Relaxed crystal structures

CuAlSi2P4 (I-4), relaxed in HSE06+D3:
{"group": "I-4", "cell": {"a": 5.269, "c": 10.309}, "sites": [["Cu", "2a", 0, 0, 0], ["Si", "2b", 0, 0, 0.5], ["Si", "2c", 0, 0.5, 0.25], ["Al", "2d", 0, 0.5, 0.75], ["P", "8g", 0.2613, 0.2436, 0.8789]]}

LiCu2SbS4 (I-4), relaxed in HSE06+D3:
{"group": "I-4", "cell": {"a": 5.325, "c": 10.782}, "sites": [["Cu", "2a", 0, 0, 0], ["Sb", "2b", 0, 0, 0.5], ["Cu", "2c", 0, 0.5, 0.25], ["Li", "2d", 0, 0.5, 0.75], ["S", "8g", 0.2493, 0.2423, 0.8731]]}

KAgCuSbS4 (I-4), relaxed in HSE06+D3:
{"group": "I-4", "cell": {"a": 6.571, "c": 8.4}, "sites": [["K", "2a", 0, 0, 0], ["Sb", "2b", 0, 0, 0.5], ["Cu", "2c", 0, 0.5, 0.25], ["Ag", "2d", 0, 0.5, 0.75], ["S", "8g", 0.3114, 0.2791, 0.8409]]}

SrAgCuGeS4 (I-4), relaxed in HSE06+D3:
{"group": "I-4", "cell": {"a": 6.508, "c": 7.698}, "sites": [["Sr", "2a", 0, 0, 0], ["Ge", "2b", 0, 0, 0.5], ["Cu", "2c", 0, 0.5, 0.25], ["Ag", "2d", 0, 0.5, 0.75], ["S", "8g", 0.317, 0.2887, 0.8402]]}

SrAgCuSiSe4 (I-4), relaxed in HSE06+D3:
{"group": "I-4", "cell": {"a": 6.797, "c": 7.821}, "sites": [["Sr", "2a", 0, 0, 0], ["Si", "2b", 0, 0, 0.5], ["Cu", "2c", 0, 0.5, 0.25], ["Ag", "2d", 0, 0.5, 0.75], ["Se", "8g", 0.3181, 0.2922, 0.8405]]}

LiSrCuGeSe4 (I-4), relaxed in HSEsol:
{"group": "I-4", "cell": {"a": 6.736, "c": 8.176}, "sites": [["Sr", "2a", 0, 0, 0], ["Ge", "2b", 0, 0, 0.5], ["Cu", "2c", 0, 0.5, 0.25], ["Li", "2d", 0, 0.5, 0.75], ["Se", "8g", 0.3071, 0.2915, 0.8353]]}

LiCu2AsS4 (I-4), relaxed in HSEsol:
{"group": "I-4", "cell": {"a": 5.236, "c": 10.62}, "sites": [["Cu", "2a", 0, 0, 0], ["As", "2b", 0, 0, 0.5], ["Cu", "2c", 0, 0.5, 0.25], ["Li", "2d", 0, 0.5, 0.75], ["S", "8g", 0.2661, 0.2539, 0.8797]]}

BaAgCuSiSe4 (I-4), relaxed in HSEsol:
{"group": "I-4", "cell": {"a": 6.798, "c": 8.418}, "sites": [["Ba", "2a", 0, 0, 0], ["Si", "2b", 0, 0, 0.5], ["Cu", "2c", 0, 0.5, 0.25], ["Ag", "2d", 0, 0.5, 0.75], ["Se", "8g", 0.3219, 0.2949, 0.8447]]}

LiBaCuSiTe4 (I-4), relaxed in HSEsol:
{"group": "I-4", "cell": {"a": 7.318, "c": 8.924}, "sites": [["Ba", "2a", 0, 0, 0], ["Si", "2b", 0, 0, 0.5], ["Cu", "2c", 0, 0.5, 0.25], ["Li", "2d", 0, 0.5, 0.75], ["Te", "8g", 0.3167, 0.291, 0.8384]]}

NaCu2SbS4 (I-4), relaxed in HSE06+D3:
{"group": "I-4", "cell": {"a": 5.421, "c": 11.362}, "sites": [["Cu", "2a", 0, 0, 0], ["Sb", "2b", 0, 0, 0.5], ["Cu", "2c", 0, 0.5, 0.25], ["Na", "2d", 0, 0.5, 0.75], ["S", "8g", 0.2708, 0.224, 0.8829]]}
